Relaxed structures from a DFT study of the N vacancy at the threading screw (c-type) dislocation in AlN (P63mc)

They can include metastable forms and reference structures, such as a clean host or a free molecule. Learned potentials proposed many of the starting structures, and made any amorphous part.

The defect in the dipole's cell (Al336N335, charge -3), relaxed in r2SCAN:
671
Lattice="17.0646 -18.8737 2.4891 20.2065 18.8737 -2.4891 0 0 9.9566" pbc="T T T"
N 26.636 11.669 -1.404
N 17.372 11.68 -1.341
N 15.832 14.347 -1.343
N 20.455 11.691 -1.205
N 23.548 11.686 -1.226
N 18.904 14.407 -1.106
Al 14.232 9.892 -1.038
N 22.002 14.398 -1.042
Al 26.669 9.865 -0.861
Al 15.804 7.222 -0.839
Al 17.349 9.891 -0.776
Al 15.787 12.562 -0.844
N 20.455 17.107 -0.793
Al 18.902 7.188 -0.655
Al 25.126 7.169 -0.738
Al 20.452 9.885 -0.655
Al 23.561 9.877 -0.683
Al 25.114 12.568 -0.661
Al 17.351 4.498 -0.575
Al 22.014 7.179 -0.619
Al 18.891 12.589 -0.629
Al 22.003 12.58 -0.569
Al 20.463 4.488 -0.472
Al 23.593 4.472 -0.513
Al 17.323 15.283 -0.527
Al 20.443 15.278 -0.389
Al 22.037 1.792 -0.23
N 31.297 1.964 -0.056
N 4.922 4.502 -0.099
Al 14.105 -0.939 0.146
Al 1.809 0.883 0.096
Al 4.91 0.878 0.11
Al 35.97 0.888 0.132
N 7.994 4.602 0.113
Al 26.691 -0.955 0.233
Al 32.791 0.965 0.237
N 9.369 2.058 0.193
N 32.854 4.553 0.205
Al 7.972 0.92 0.278
N 9.599 7.207 0.395
Al 25.092 -3.598 0.511
Al 6.467 3.589 0.496
N 11.156 9.886 0.529
N 11.047 -4.502 0.601
N 29.813 -4.529 0.628
N 11.169 4.515 0.574
Al 29.74 -1.182 0.724
Al 11.083 1.32 0.653
N 29.705 4.501 0.699
N 12.715 7.207 0.743
Al 12.662 -3.536 0.798
Al 7.987 6.341 0.807
Al 26.616 -6.326 0.872
Al 28.146 -3.699 0.877
Al 31.329 3.555 0.896
Al 9.484 3.745 0.893
N 28.185 7.191 0.89
N 14.263 9.898 0.863
N 12.872 1.929 0.992
N 26.63 9.871 1.039
N 7.959 -4.51 1.078
N 31.514 -1.908 1.072
N 14.281 4.543 1.067
N 26.608 4.494 1.137
N 15.82 7.209 1.061
N 17.362 9.903 1.124
N 15.807 12.606 1.053
Al 11.127 -6.285 1.18
Al 29.743 -6.292 1.247
Al 11.125 6.305 1.154
N 18.903 7.183 1.246
N 25.08 7.186 1.159
N 20.45 9.894 1.247
N 23.54 9.891 1.218
N 25.087 12.588 1.242
Al 9.571 -8.999 1.328
N 17.349 4.472 1.325
Al 29.779 6.271 1.285
N 21.996 7.18 1.283
Al 12.676 9 1.302
N 18.904 12.609 1.271
N 21.995 12.599 1.332
N 4.893 -4.486 1.364
N 9.439 -1.797 1.374
N 20.445 4.47 1.43
N 23.543 4.469 1.39
N 17.346 15.317 1.364
N 15.776 1.742 1.538
N 28.052 1.78 1.487
Al 12.693 3.654 1.521
Al 28.222 8.971 1.478
Al 14.221 11.695 1.453
N 20.446 15.302 1.51
Al 8.008 -6.317 1.569
Al 9.536 -3.654 1.57
Al 31.3 -3.63 1.591
N 6.398 -1.784 1.554
N 34.422 -1.743 1.621
N 25.04 1.758 1.578
Al 28.181 3.613 1.618
Al 14.237 6.334 1.553
Al 26.66 6.287 1.648
Al 15.786 9.007 1.607
N 3.344 -1.774 1.683
N 18.881 1.765 1.652
N 21.982 1.763 1.673
Al 25.104 8.974 1.728
Al 26.65 11.641 1.681
Al 17.33 11.698 1.737
Al 15.744 14.409 1.715
Al 17.335 6.293 1.799
Al 18.89 8.99 1.794
Al 21.999 8.983 1.837
Al 6.46 -3.618 1.939
Al 15.771 3.597 1.883
Al 20.446 6.288 1.908
Al 23.558 6.282 1.866
Al 20.439 11.688 1.871
Al 23.55 11.677 1.852
N 17.306 -0.935 1.965
N 20.429 -0.928 1.968
N 23.542 -0.938 2.01
N 1.805 0.923 1.998
N 4.912 0.923 2.016
N 35.959 0.935 2.028
Al 25.117 3.588 1.969
Al 18.868 14.393 1.971
Al 21.992 14.377 2.034
Al 3.351 -3.605 2.088
N 14.098 -0.999 2.062
N 26.648 -0.988 2.107
Al 10.636 -0.608 2.146
N 7.985 0.93 2.148
Al 14.149 0.922 2.135
Al 18.886 3.596 2.06
Al 22.001 3.592 2.086
N 18.872 -3.614 2.243
Al 32.789 -0.91 2.223
Al 29.273 0.602 2.219
N 32.762 0.997 2.153
N 18.877 -14.375 2.335
N 21.985 -3.619 2.263
Al 7.864 -0.908 2.254
Al 17.316 0.906 2.31
Al 26.52 0.871 2.263
Al 20.426 17.071 2.279
N 15.761 -14.36 2.421
N 20.428 -6.298 2.43
N 15.753 -3.627 2.363
N 25.095 -3.639 2.409
Al 1.794 -0.911 2.385
Al 4.885 -0.919 2.361
Al 35.952 -0.904 2.376
Al 20.433 0.906 2.357
Al 23.529 0.904 2.361
N 6.477 3.615 2.401
N 17.322 -11.684 2.514
N 20.43 -11.682 2.486
N 18.876 -8.99 2.516
N 21.979 -8.983 2.549
N 17.32 -6.301 2.481
N 23.539 -6.31 2.526
N 23.524 -11.653 2.606
N 15.771 -8.997 2.629
Al 18.872 -1.782 2.646
N 11.084 1.106 2.626
N 14.212 -11.661 2.692
N 25.095 -9.004 2.726
N 14.209 -6.341 2.682
N 12.633 -3.696 2.699
N 28.184 -3.735 2.746
Al 15.739 -1.773 2.694
Al 21.987 -1.786 2.668
N 29.709 -1.125 2.705
Al 3.358 1.778 2.685
N 8.023 6.333 2.707
N 26.642 -6.347 2.766
Al 25.095 -1.794 2.777
Al 6.457 1.775 2.792
Al 34.384 1.776 2.769
N 9.557 3.717 2.76
N 31.288 3.682 2.805
Al 17.321 -15.293 2.875
Al 20.427 -15.299 2.862
N 12.644 -8.99 2.887
Al 20.429 -4.478 2.901
Al 14.214 -15.28 3.031
Al 18.878 -12.599 3.034
N 11.079 -11.67 3.001
Al 17.327 -4.478 2.951
Al 23.532 -4.486 2.989
Al 4.911 4.478 2.976
Al 15.776 -12.592 3.134
Al 21.974 -12.593 3.084
Al 17.334 -9.897 3.142
Al 20.427 -9.89 3.106
Al 18.881 -7.184 3.063
Al 21.975 -7.179 3.091
N 11.084 -6.312 3.08
N 29.779 -6.294 3.148
Al 28.147 -1.909 3.145
Al 9.531 1.883 3.122
N 11.161 6.295 3.056
Al 23.514 -9.875 3.219
N 9.532 -8.991 3.227
Al 15.79 -7.202 3.187
Al 14.238 -4.535 3.158
Al 26.609 -4.533 3.249
Al 12.697 -1.953 3.245
Al 7.978 4.531 3.233
N 29.739 6.311 3.186
N 12.713 8.98 3.202
Al 14.232 -9.885 3.325
Al 25.069 -7.203 3.265
Al 32.886 4.529 3.25
Al 12.677 -12.571 3.38
N 9.424 -3.768 3.426
Al 31.327 1.938 3.362
N 12.686 3.556 3.416
N 14.258 6.283 3.447
N 28.191 8.988 3.379
N 14.264 11.68 3.35
Al 26.634 -9.877 3.465
Al 12.68 -7.203 3.475
N 7.949 -6.341 3.47
N 31.305 -3.535 3.487
N 28.085 3.741 3.495
Al 9.568 7.197 3.466
N 15.811 8.983 3.505
Al 11.122 -9.898 3.629
Al 28.185 -7.186 3.566
N 26.608 6.327 3.552
N 25.08 8.992 3.63
Al 11.125 9.894 3.609
N 17.359 11.692 3.635
N 26.636 11.669 3.583
N 15.815 14.405 3.605
Al 11.107 -4.526 3.674
Al 29.712 -4.493 3.724
N 10.954 -1.361 3.728
Al 11.092 4.511 3.671
N 17.352 6.27 3.698
N 18.903 8.98 3.694
N 21.995 8.983 3.739
Al 9.566 -7.213 3.848
N 6.425 -3.589 3.85
N 29.62 1.294 3.837
N 15.794 3.56 3.775
Al 29.748 4.513 3.761
N 20.445 6.274 3.809
N 23.535 6.275 3.77
Al 12.67 7.198 3.831
N 20.45 11.694 3.773
N 23.545 11.696 3.753
N 25.077 3.57 3.881
Al 14.227 9.896 3.941
N 18.9 14.407 3.874
N 22.005 14.403 3.937
N 3.335 -3.578 3.989
N 14.148 0.851 4.041
N 18.89 3.572 3.959
N 21.984 3.571 3.987
Al 28.219 7.191 3.962
N 7.886 -0.877 4.098
N 32.768 -0.85 4.125
N 26.528 0.837 4.117
Al 12.435 1.744 4.116
Al 14.206 4.491 4.116
Al 15.78 7.197 4.137
Al 26.664 9.87 4.121
Al 15.776 12.6 4.113
Al 7.965 -4.607 4.205
Al 9.297 -2.057 4.176
Al 31.019 -1.702 4.208
N 17.315 0.875 4.204
Al 27.967 2.009 4.231
Al 25.097 7.207 4.245
Al 17.336 9.894 4.198
N 20.462 17.108 4.18
N 1.788 -0.882 4.285
N 4.875 -0.887 4.261
N 35.943 -0.873 4.268
N 20.426 0.879 4.257
N 23.512 0.875 4.263
Al 26.624 4.574 4.262
Al 18.887 7.189 4.321
Al 20.444 9.888 4.323
Al 23.552 9.891 4.297
Al 18.887 12.59 4.348
Al 25.116 12.577 4.318
Al 4.897 -4.51 4.441
Al 17.316 4.49 4.4
Al 21.998 7.188 4.36
Al 22.001 12.585 4.41
Al 17.324 15.29 4.444
N 18.893 -1.814 4.544
Al 20.439 4.493 4.506
Al 23.552 4.49 4.466
N 15.818 -1.832 4.586
N 21.987 -1.818 4.566
Al 34.318 -1.784 4.645
N 3.378 1.806 4.585
Al 15.702 1.796 4.566
Al 20.446 15.279 4.587
Al 6.433 -1.818 4.697
N 25.087 -1.829 4.669
N 6.504 1.806 4.692
Al 18.863 1.804 4.724
Al 25.082 1.793 4.717
N 34.454 1.837 4.663
N 17.318 -15.259 4.775
N 20.43 -15.266 4.763
N 17.333 -4.51 4.85
N 20.437 -4.503 4.802
Al 3.338 -1.813 4.769
Al 21.981 1.805 4.761
N 14.201 -15.244 4.927
N 18.879 -12.58 4.934
N 23.55 -4.512 4.89
N 4.936 4.495 4.879
N 15.765 -12.57 5.034
N 21.986 -12.577 4.985
N 17.33 -9.896 5.042
N 20.434 -9.888 5.007
N 18.883 -7.197 4.964
N 21.989 -7.193 4.991
N 28.146 -1.944 4.965
Al 17.348 -0.884 5.037
Al 20.44 -0.886 5.045
N 9.64 1.876 4.983
N 23.537 -9.88 5.118
N 15.789 -7.228 5.086
N 14.27 -4.62 5.053
N 26.652 -4.564 5.139
N 12.926 -2.092 5.069
Al 23.541 -0.889 5.085
Al 1.816 0.883 5.074
Al 4.929 0.875 5.095
Al 35.987 0.889 5.097
N 8.041 4.529 5.122
N 32.909 4.615 5.143
Al 17.311 -17.091 5.18
N 14.212 -9.875 5.224
N 25.097 -7.218 5.163
Al 14.307 -0.933 5.166
Al 26.674 -0.919 5.208
Al 8.101 0.907 5.219
N 31.537 2.062 5.2
N 12.655 -12.533 5.272
Al 18.888 -3.578 5.323
Al 21.991 -3.58 5.343
Al 32.943 0.931 5.263
Al 18.875 -14.399 5.412
N 26.666 -9.886 5.364
N 12.65 -7.207 5.378
Al 15.791 -3.593 5.432
N 9.607 7.197 5.365
Al 15.769 -14.395 5.5
N 11.093 -9.883 5.529
N 28.231 -7.205 5.466
Al 20.433 -6.277 5.509
Al 25.098 -3.583 5.488
Al 6.478 3.575 5.487
N 11.157 9.882 5.508
Al 17.333 -11.698 5.592
Al 20.427 -11.692 5.564
Al 18.883 -8.987 5.593
Al 21.975 -8.977 5.629
Al 17.34 -6.285 5.556
Al 23.535 -6.282 5.605
N 11.096 -4.514 5.566
N 29.804 -4.505 5.618
Al 11.215 -1.462 5.568
N 11.175 4.513 5.564
N 29.734 4.521 5.649
Al 23.513 -11.672 5.692
Al 15.796 -9.002 5.71
N 9.539 -7.201 5.749
Al 29.846 1.335 5.732
N 12.71 7.196 5.729
Al 14.234 -11.676 5.767
Al 25.077 -8.991 5.806
Al 14.266 -6.346 5.776
Al 26.628 -6.306 5.847
Al 12.8 -3.763 5.828
Al 28.172 -3.575 5.83
Al 9.569 3.554 5.816
Al 8.015 6.299 5.78
N 14.263 9.889 5.84
Al 31.423 3.75 5.914
N 28.189 7.205 5.864
Al 12.678 -8.994 5.966
N 9.404 -1.951 5.995
N 14.282 4.5 5.999
N 15.817 7.195 6.033
N 26.644 9.897 6.02
N 15.835 12.568 6.016
Al 11.123 -11.682 6.085
N 7.974 -4.549 6.108
N 12.705 1.77 6.093
N 28.06 1.9 6.066
Al 11.119 6.29 6.147
N 25.086 7.2 6.145
N 17.368 9.887 6.098
Al 11.131 -6.298 6.151
Al 29.736 -6.269 6.232
N 31.297 -1.689 6.203
N 26.624 4.527 6.16
N 18.907 7.18 6.223
N 20.455 9.892 6.225
N 23.546 9.898 6.197
N 25.102 12.602 6.217
Al 9.574 -8.996 6.304
N 4.901 -4.473 6.342
N 17.351 4.477 6.303
Al 29.779 6.286 6.266
N 22.001 7.18 6.262
Al 12.677 8.993 6.28
N 18.914 12.6 6.25
N 22.006 12.6 6.31
Al 12.692 3.62 6.436
N 20.452 4.47 6.408
N 23.552 4.466 6.367
Al 14.231 11.685 6.422
N 17.376 15.31 6.356
Al 9.558 -3.653 6.546
Al 31.288 -3.545 6.51
N 15.814 1.774 6.471
Al 14.236 6.303 6.509
Al 28.229 8.986 6.457
N 20.469 15.301 6.487
Al 8.015 -6.341 6.573
N 6.494 -1.754 6.594
N 34.427 -1.753 6.551
N 25.134 1.745 6.616
N 18.898 1.769 6.626
Al 28.213 3.615 6.628
Al 15.787 8.995 6.58
N 3.368 -1.771 6.669
N 22.006 1.765 6.661
Al 26.67 6.312 6.654
Al 25.113 8.99 6.71
Al 17.347 11.673 6.714
Al 26.677 11.68 6.658
Al 15.812 14.322 6.713
Al 17.338 6.294 6.776
Al 23.565 6.283 6.846
Al 18.896 8.983 6.771
Al 22.006 8.984 6.816
Al 20.451 11.684 6.85
Al 23.564 11.684 6.829
Al 6.479 -3.609 6.922
N 17.352 -0.933 6.943
N 20.441 -0.927 6.947
Al 15.778 3.606 6.862
Al 20.452 6.286 6.887
Al 18.898 14.381 6.95
N 14.324 -0.95 7.029
N 23.532 -0.938 6.982
Al 11.514 0.821 7.041
N 1.828 0.924 6.975
N 4.944 0.926 6.99
N 36.003 0.94 7.001
Al 18.894 3.598 7.036
Al 25.135 3.589 6.96
Al 22.013 14.377 7.013
N 17.334 -17.059 7.078
Al 3.36 -3.602 7.071
N 26.621 -0.945 7.102
Al 14.332 0.882 7.136
N 8.135 0.953 7.139
N 32.974 0.97 7.123
Al 22.013 3.592 7.071
N 18.883 -3.614 7.225
N 21.988 -3.618 7.244
Al 8.159 -0.965 7.207
Al 32.92 -0.86 7.232
N 18.884 -14.377 7.313
N 15.776 -3.625 7.339
Al 4.94 -0.914 7.335
N 11.361 -0.901 7.267
Al 35.969 -0.901 7.341
Al 17.347 0.909 7.282
Al 20.455 0.907 7.336
Al 23.586 0.901 7.338
Al 26.806 0.94 7.263
Al 20.481 17.069 7.261
N 15.772 -14.361 7.4
N 20.432 -6.301 7.409
N 25.097 -3.629 7.389
Al 1.812 -0.91 7.361
Al 30.136 -0.891 7.449
N 6.493 3.61 7.385
N 17.328 -11.682 7.492
N 20.437 -11.686 7.465
N 18.88 -8.992 7.494
N 21.985 -8.99 7.529
N 17.327 -6.304 7.458
N 23.543 -6.31 7.505
N 29.992 0.889 7.518
N 23.54 -11.677 7.589
N 15.776 -8.989 7.609
Al 18.894 -1.781 7.63
Al 21.992 -1.784 7.65
N 14.225 -11.64 7.666
N 25.098 -9.01 7.704
N 26.644 -6.356 7.74
N 14.222 -6.322 7.676
N 12.689 -3.685 7.682
N 28.186 -3.743 7.722
Al 15.814 -1.783 7.714
Al 25.086 -1.773 7.738
Al 3.382 1.776 7.661
Al 6.511 1.756 7.736
N 9.594 3.701 7.715
N 8.032 6.34 7.674
Al 20.435 -15.301 7.841
Al 34.465 1.794 7.793
N 31.34 3.715 7.762
Al 17.329 -15.294 7.855
N 12.646 -8.974 7.867
Al 17.338 -4.484 7.926
Al 20.435 -4.481 7.88
Al 14.226 -15.279 8
Al 18.883 -12.6 8.013
N 11.09 -11.657 7.988
Al 18.885 -7.186 8.042
Al 23.536 -4.484 7.965
Al 12.741 -1.819 7.953
Al 4.921 4.472 7.957
N 11.165 6.303 8.047
Al 15.781 -12.587 8.109
Al 21.981 -12.6 8.064
Al 17.337 -9.895 8.122
Al 20.431 -9.893 8.084
Al 21.979 -7.183 8.069
N 11.084 -6.262 8.054
N 29.782 -6.298 8.131
Al 28.073 -1.929 8.076
Al 31.41 1.858 8.063
Al 23.522 -9.89 8.197
N 9.538 -8.967 8.206
Al 15.797 -7.195 8.173
Al 25.07 -7.209 8.24
Al 14.259 -4.51 8.18
Al 26.608 -4.546 8.208
Al 8.001 4.541 8.172
N 29.743 6.274 8.165
N 12.715 8.986 8.18
Al 14.237 -9.869 8.306
Al 9.526 1.973 8.31
N 12.837 3.736 8.317
Al 32.906 4.521 8.268
N 14.273 11.67 8.323
Al 12.704 -12.535 8.366
Al 26.636 -9.887 8.441
N 31.416 -3.658 8.407
N 14.297 6.333 8.411
Al 9.57 7.197 8.449
N 28.194 8.972 8.357
Al 12.677 -7.182 8.45
Al 28.188 -7.189 8.544
N 7.996 -6.269 8.467
N 9.567 -3.474 8.462
N 28.23 3.488 8.512
N 26.65 6.26 8.546
N 15.824 8.995 8.481
Al 11.124 -9.883 8.611
Al 11.153 4.502 8.63
N 25.093 8.97 8.608
Al 11.124 9.889 8.586
Al 11.163 -4.465 8.661
Al 29.751 -4.488 8.685
N 11.276 1.438 8.678
N 17.367 6.277 8.679
N 23.552 6.259 8.745
N 18.913 8.977 8.673
N 22.002 8.976 8.717
Al 9.584 -7.187 8.84
N 6.455 -3.566 8.813
N 15.827 3.576 8.773
Al 29.796 4.449 8.751
N 20.459 6.269 8.788
Al 12.683 7.206 8.799
N 25.117 3.542 8.852
N 18.915 3.57 8.936
Al 28.235 7.168 8.948
N 3.359 -3.576 8.97
N 14.334 0.865 8.989
N 22.013 3.565 8.97
N 8.114 -0.863 9.136
N 33.05 -0.809 9.105
Al 12.936 2.053 9.132
Al 14.285 4.59 9.121
Al 8.054 -4.479 9.151
Al 31.628 -1.966 9.235
N 4.936 -0.877 9.227
N 36.028 -0.867 9.242
N 26.802 0.807 9.188
N 17.37 0.874 9.182
N 20.465 0.876 9.234
N 23.592 0.861 9.23
Al 26.734 4.436 9.203
N 1.83 -0.88 9.259
Al 4.929 -4.497 9.419
Al 9.749 -1.737 9.441
N 18.875 -1.81 9.531
Al 6.531 -1.803 9.61
N 15.736 -1.812 9.617
N 21.998 -1.815 9.551
N 25.114 -1.841 9.642
Al 28.615 1.397 9.581
N 3.365 1.808 9.561
N 6.456 1.818 9.635
Al 15.805 1.8 9.596
Al 25.217 1.765 9.637
N 20.441 -15.266 9.741
Al 3.385 -1.807 9.737
Al 34.473 -1.789 9.684
Al 18.907 1.802 9.707
N 34.417 1.838 9.694
N 17.331 -15.257 9.755
N 17.31 -4.5 9.829
N 20.43 -4.5 9.781
N 12.56 -1.898 9.809
N 14.224 -15.237 9.903
N 18.882 -12.576 9.913
N 18.874 -7.191 9.943
N 23.545 -4.514 9.866
N 15.771 -12.561 10.009
N 21.99 -12.58 9.965
N 17.324 -9.885 10.021
N 20.432 -9.886 9.985
N 21.984 -7.193 9.969
N 28.173 -2.043 9.979
Al 17.314 -0.882 10.026
Al 20.441 -0.887 10.025
N 23.535 -9.882 10.094
N 15.765 -7.197 10.07
N 25.089 -7.226 10.139
N 26.634 -4.59 10.106
N 14.187 -4.524 10.072
Al 23.564 -0.892 10.065
Al 17.338 -17.09 10.161
N 14.21 -9.868 10.204
N 12.67 -12.537 10.262
N 26.665 -9.888 10.343
N 12.633 -7.196 10.348
Al 18.876 -3.577 10.301
Al 21.987 -3.581 10.321
Al 18.884 -14.396 10.391
N 28.226 -7.211 10.446
Al 15.764 -3.58 10.424
Al 15.782 -14.384 10.476
Al 20.43 -11.691 10.542
N 11.09 -9.887 10.508
Al 17.329 -6.276 10.539
Al 20.429 -6.275 10.487
Al 17.334 -11.69 10.57
Al 18.881 -8.982 10.572
Al 21.974 -8.977 10.606
Al 23.53 -6.285 10.582
Al 23.517 -11.673 10.664
Al 15.786 -8.984 10.689
N 9.536 -7.2 10.736
Al 14.226 -6.295 10.747
Al 14.24 -11.67 10.751
Al 25.074 -8.997 10.783
Al 12.673 -8.987 10.943
Al 11.122 -11.694 11.059
N 17.323 -17.058 12.062
